Relaxed structures: Fd-3m C(110) on R3m RbIO3(11-20)

3 cells of C(110) on 1 of RbIO3(11-20), with [1-1-2] along [1-10-1]; the film is strained by +2.7% and +2.4% in the plane and −0.3% along its normal. The learned potential PET-MAD placed the film on the substrate, for up to three pairs of terminations. DFT then relaxed up to 6 Å on each side of the interface, with the rest of the substrate held and the rest of the film rigid, and the same atoms of each slab alone.

The strained slab of Fd-3m C(110) alone (C66H6), relaxed in r2SCAN+rVV10:
72
Lattice="4.4684 0 0 0.0132 6.3239 0 0 0 26.88" pbc="T T F"
C 1.882 0.792 6.826
C 3.174 1.46 6.828
C 3.374 2.902 6.826
C 0.199 3.568 6.827
C 0.399 5.009 6.827
C 1.693 5.675 6.828
C 4.047 0.842 7.855
C 1.01 1.41 7.855
C 1.07 2.949 7.855
C 2.5 3.518 7.854
C 2.564 5.057 7.856
C 3.995 5.628 7.854
C 0.301 5.078 9.15
C 1.782 0.861 9.154
C 3.267 1.393 9.151
C 3.275 2.971 9.15
C 0.293 3.499 9.152
C 1.788 5.608 9.153
C 4.013 0.864 10.399
C 1.036 1.391 10.399
C 1.038 2.972 10.399
C 2.53 3.499 10.399
C 2.532 5.08 10.399
C 4.024 5.607 10.399
C 1.779 0.864 11.654
C 3.271 1.391 11.654
C 3.272 2.972 11.654
C 0.296 3.499 11.654
C 0.298 5.08 11.654
C 1.79 5.607 11.654
C 4.013 0.864 12.908
C 1.036 1.391 12.909
C 1.038 2.972 12.908
C 2.53 3.499 12.909
C 2.532 5.08 12.908
C 4.024 5.607 12.909
C 1.779 0.864 14.163
C 3.271 1.391 14.163
C 3.272 2.972 14.163
C 0.296 3.499 14.163
C 0.298 5.08 14.163
C 1.79 5.607 14.163
C 4.013 0.864 15.417
C 1.036 1.391 15.417
C 1.038 2.972 15.417
C 2.53 3.499 15.417
C 2.532 5.08 15.417
C 4.024 5.607 15.417
C 1.779 0.864 16.667
C 3.271 1.39 16.667
C 3.273 2.972 16.667
C 0.297 3.498 16.667
C 0.298 5.08 16.667
C 1.791 5.606 16.667
C 4.017 0.861 17.92
C 1.033 1.392 17.921
C 1.043 2.969 17.92
C 2.526 3.5 17.921
C 2.537 5.076 17.92
C 4.02 5.608 17.921
C 1.801 0.848 19.136
C 3.25 1.405 19.136
C 3.295 2.956 19.136
C 0.276 3.513 19.136
C 0.321 5.064 19.136
C 1.77 5.621 19.136
H 3.732 1.064 20.056
H 1.322 1.19 20.058
H 0.757 3.171 20.056
H 2.816 3.298 20.058
H 2.251 5.279 20.056
H 4.309 5.406 20.058
